Relaxed structures: Pm-3m YMg(110) on Pm-3m TbMg(110)

2 cells of YMg(110) on 2 of TbMg(110), with [1-1-1] along [1-11]; the film is strained by −0.4% and −0.4% in the plane and +0.3% along its normal. The learned potential PET-MAD placed the film on the substrate, for up to three pairs of terminations. DFT then relaxed up to 6 Å on each side of the interface, with the rest of the substrate held and the rest of the film rigid, and the same atoms of each slab alone.

The interface (20 Mg, 10 Tb and 10 Y atoms), relaxed in r2SCAN+rVV10:
40
Lattice="3.7885 5.3577 0 -3.7885 5.3577 0 0 0 38.4" pbc="T T F"
Mg -1.896 8.027 7.109
Mg 1.893 8.027 7.109
Tb -0.001 5.347 7.266
Tb -0.001 10.705 7.266
Tb -0.005 2.677 9.782
Tb -0.005 8.035 9.782
Mg -1.895 5.358 9.869
Mg 1.894 5.358 9.869
Tb 0 0 12.502
Mg -1.894 2.679 12.502
Mg 1.894 2.679 12.502
Tb 0 5.358 12.502
Tb 0 2.671 15.195
Mg -1.892 5.352 15.185
Mg 1.892 5.352 15.187
Tb 0 8.033 15.196
Tb -0.001 5.357 17.844
Tb 0.003 10.709 17.842
Mg -1.891 2.674 17.865
Mg 1.892 2.677 17.864
Mg -1.894 5.35 20.542
Mg 1.896 5.352 20.539
Y 0 8.03 20.549
Y 0.002 2.673 20.551
Y 0.003 5.352 23.222
Mg -1.892 8.03 23.235
Mg 1.895 8.032 23.235
Y 0 10.711 23.222
Y 0.002 2.674 25.94
Mg -1.892 5.353 25.94
Mg 1.896 5.353 25.94
Y 0.002 8.032 25.94
Mg -1.892 8.032 28.573
Mg 1.896 8.032 28.573
Y -0.003 5.352 28.661
Y -0.003 10.709 28.661
Y 0.001 2.664 31.176
Y 0.001 8.021 31.176
Mg -1.894 5.344 31.334
Mg 1.894 5.344 31.334

The strained slab of Pm-3m YMg(110) alone (10 Mg and 10 Y atoms), relaxed in r2SCAN+rVV10:
20
Lattice="3.7885 5.3577 0 -3.7885 5.3577 0 0 0 24" pbc="T T F"
Mg -1.894 5.345 6.604
Mg 1.894 5.346 6.604
Y 0.001 2.665 6.768
Y 0.001 8.023 6.768
Y -0.002 5.353 9.277
Y -0.002 10.711 9.277
Mg -1.892 2.675 9.37
Mg -1.892 8.033 9.37
Y 0.002 2.676 12.002
Mg -1.892 5.355 12.002
Mg 1.897 5.355 12.002
Y 0.002 8.034 12.002
Mg -1.892 2.676 14.635
Mg -1.892 8.033 14.635
Y -0.002 5.353 14.722
Y -0.002 10.711 14.722
Y 0.001 2.665 17.238
Y 0.001 8.023 17.238
Mg -1.894 5.345 17.396
Mg 1.895 5.345 17.396
